Relaxed crystal structures

CoGaNbS4 (P-3m1), relaxed in r2SCAN+rVV10:
{"group": "P-3m1", "cell": {"a": 3.461, "c": 24.912}, "sites": [["Co", "2d", "1/3", "2/3", 0.0314], ["Ga", "2d", "1/3", "2/3", 0.8426], ["Nb", "2c", 0, 0, 0.3815], ["S", "2c", 0, 0, 0.2005], ["S", "2d", "1/3", "2/3", 0.5581], ["S", "2d", "1/3", "2/3", 0.6801], ["S", "2d", "1/3", "2/3", 0.934]]}

CoGaNbS4 (P21/m), relaxed in r2SCAN+rVV10:
{"group": "P2_1/m", "cell": {"a": 6.226, "b": 3.543, "c": 12.302, "beta": 91.03}, "sites": [["Nb", "2e", 0.3049, 0.25, 0.5033], ["S", "2e", 0.5896, 0.25, 0.3698], ["S", "2e", 0.0818, 0.75, 0.3959], ["Co", "2e", 0.5779, 0.25, 0.1894], ["Ga", "2e", 0.0918, 0.75, 0.2064], ["S", "2e", 0.9175, 0.25, 0.1323], ["S", "2e", 0.4124, 0.75, 0.1245]]}

CoGaNbS4 (Pm), relaxed in r2SCAN+rVV10:
{"group": "Pm", "cell": {"a": 6.116, "b": 3.497, "c": 12.673, "beta": 99.08}, "sites": [["Nb", "1a", 0, 0, 0], ["Nb", "1b", 0.4996, 0.5, -0.0011], ["S", "1a", 0.3721, 0, 0.1171], ["S", "1b", 0.8709, 0.5, 0.1197], ["S", "1a", 0.2922, 0, 0.8792], ["S", "1b", 0.7953, 0.5, 0.8818], ["Co", "1a", 0.4224, 0, 0.2965], ["Ga", "1b", 0.9387, 0.5, 0.3074], ["Ga", "1a", 0.2373, 0, 0.6914], ["Co", "1b", 0.7283, 0.5, 0.7024], ["S", "1a", 0.7786, 0, 0.3739], ["S", "1b", 0.2967, 0.5, 0.3724], ["S", "1a", 0.5531, 0, 0.6268], ["S", "1b", 0.0338, 0.5, 0.6248]]}

CoGaNbS4 (P-4m2), relaxed in r2SCAN+rVV10:
{"group": "P-4m2", "cell": {"a": 7.053, "c": 9.778}, "sites": [["Nb", "4j", 0.2192, 0, 0.1048], ["Co", "4k", 0.2523, 0.5, 0.6247], ["S", "4j", 0.259, 0, 0.8613], ["S", "4k", 0.2368, 0.5, 0.8617], ["S", "4j", 0.2774, 0, 0.3691], ["S", "4k", 0.2849, 0.5, 0.3967], ["Ga", "1b", 0.5, 0.5, 0], ["Ga", "1d", 0, 0, 0.5], ["Ga", "2g", 0, 0.5, 0.2959]]}

CoGaNbS4 (Pc), relaxed in r2SCAN+rVV10:
{"group": "Pc", "cell": {"a": 12.681, "b": 7.048, "c": 6.073, "beta": 99.27}, "sites": [["Nb", "2a", -0.0022, 0.1258, -0.0009], ["Nb", "2a", 0, 0.6256, 0], ["S", "2a", 0.1164, 0.1223, 0.3719], ["S", "2a", 0.1193, 0.6255, 0.3745], ["Co", "2a", 0.2959, 0.1203, 0.4362], ["Ga", "2a", 0.3068, 0.628, 0.4324], ["S", "2a", 0.3719, 0.1183, 0.7875], ["S", "2a", 0.3735, 0.6324, 0.7964], ["S", "2a", 0.8787, 0.1256, 0.2935], ["S", "2a", 0.8813, 0.6222, 0.2929], ["Ga", "2a", 0.6914, 0.128, 0.2255], ["Co", "2a", 0.7015, 0.6201, 0.2365], ["S", "2a", 0.6247, 0.1323, 0.5446], ["S", "2a", 0.6256, 0.6186, 0.5368]]}

CoGaNbS4 (Pm), relaxed in r2SCAN+rVV10:
{"group": "Pm", "cell": {"a": 6.025, "b": 3.467, "c": 36.227, "beta": 90.12}, "sites": [["Nb", "1a", 0, 0, 0], ["Nb", "1b", 0.5, 0.5, 0.0015], ["S", "1a", 0.3316, 0, 0.0428], ["S", "1b", 0.8364, 0.5, 0.0426], ["S", "1a", 0.3353, 0, 0.9589], ["S", "1b", 0.8305, 0.5, 0.9587], ["Co", "1a", 0.0042, 0, 0.0811], ["Co", "1b", 0.5022, 0.5, 0.9205], ["S", "1a", 0.6726, 0, 0.1181], ["S", "1b", 0.1717, 0.5, 0.1191], ["S", "1a", 0.6687, 0, 0.8825], ["S", "1b", 0.1696, 0.5, 0.8834], ["Nb", "1a", 0.0005, 0, 0.1606], ["Nb", "1b", 0.5108, 0.5, 0.1598], ["Nb", "1a", 0.0066, 0, 0.8417], ["Nb", "1b", 0.4965, 0.5, 0.8409], ["S", "1a", 0.6709, 0, 0.2019], ["S", "1b", 0.1748, 0.5, 0.2019], ["S", "1a", 0.6697, 0, 0.7996], ["S", "1b", 0.1657, 0.5, 0.7997], ["Co", "1a", 0.6806, 0, 0.2637], ["Ga", "1b", 0.1685, 0.5, 0.266], ["Ga", "1a", 0.6617, 0, 0.7354], ["Co", "1b", 0.1738, 0.5, 0.7379], ["S", "1a", 0.3479, 0, 0.2908], ["S", "1b", 0.832, 0.5, 0.2905], ["S", "1a", 0.3244, 0, 0.711], ["S", "1b", 0.8407, 0.5, 0.7106], ["S", "1a", 0.0083, 0, 0.3769], ["S", "1b", 0.5083, 0.5, 0.377], ["Ga", "1a", 0.6764, 0, 0.4071], ["Ga", "1b", 0.1759, 0.5, 0.4071], ["S", "1a", 0.6679, 0, 0.4685], ["S", "1b", 0.1678, 0.5, 0.4685], ["Co", "1a", 0.3346, 0, 0.5003], ["Co", "1b", 0.8346, 0.5, 0.5003], ["S", "1a", 0.0013, 0, 0.5321], ["S", "1b", 0.5014, 0.5, 0.5322], ["Ga", "1a", -0.0068, 0, 0.5936], ["Ga", "1b", 0.4932, 0.5, 0.5936], ["S", "1a", 0.6611, 0, 0.6237], ["S", "1b", 0.161, 0.5, 0.6237]]}

CoGaNbS4 (Pnnm), relaxed in r2SCAN+rVV10:
{"group": "Pnnm", "cell": {"a": 6.115, "b": 25.099, "c": 3.498}, "sites": [["Nb", "4g", -0.0028, 0.2497, 0], ["S", "4g", 0.3309, 0.1913, 0], ["Co", "4g", 0.3225, 0.1019, 0], ["S", "4g", 0.6534, 0.0634, 0], ["S", "4g", 0.3292, 0.31, 0], ["Ga", "4g", 0.3352, 0.4036, 0], ["S", "4g", 0.6721, 0.436, 0]]}

CoGa2S4 (P-3m1), relaxed in r2SCAN+rVV10:
{"group": "P-3m1", "cell": {"a": 3.625, "c": 12.119}, "sites": [["Co", "1b", 0, 0, 0.5], ["Ga", "2d", "1/3", "2/3", 0.2158], ["S", "2d", "1/3", "2/3", 0.8685], ["S", "2d", "1/3", "2/3", 0.3971]]}

CoGaNbS4 (P2/m), relaxed in r2SCAN+rVV10:
{"group": "P2/m", "cell": {"a": 5.855, "b": 3.428, "c": 24.089, "beta": 96.56}, "sites": [["Co", "1a", 0, 0, 0], ["Co", "1c", 0, 0, 0.5], ["Co", "2n", 0.4657, 0.5, 0.4147], ["Ga", "2m", 0.4742, 0, 0.2812], ["Ga", "2n", 0.1889, 0.5, 0.6263], ["Nb", "2m", 0.0456, 0, 0.1224], ["Nb", "2n", 0.4454, 0.5, 0.8782], ["S", "2m", 0.1466, 0, 0.6887], ["S", "2m", 0.356, 0, 0.0593], ["S", "2m", 0.38, 0, 0.5438], ["S", "2m", 0.4139, 0, 0.1858], ["S", "2n", 0.0854, 0.5, 0.8134], ["S", "2n", 0.1079, 0.5, 0.4452], ["S", "2n", 0.1465, 0.5, 0.9427], ["S", "2n", 0.3133, 0.5, 0.3224]]}
